Relaxed crystal structures

ZrP2S6 (R3), relaxed in r2SCAN:
{"group": "R3", "cell": {"a": 6.224, "c": 20.248}, "sites": [["Zr", "3a", 0, 0, 0], ["P", "3a", "1/3", "2/3", 0.054], ["P", "3a", "1/3", "2/3", 0.9455], ["S", "9b", 0.296, 0.3365, 0.0819], ["S", "9b", 0.0418, 0.3355, 0.9177]]}
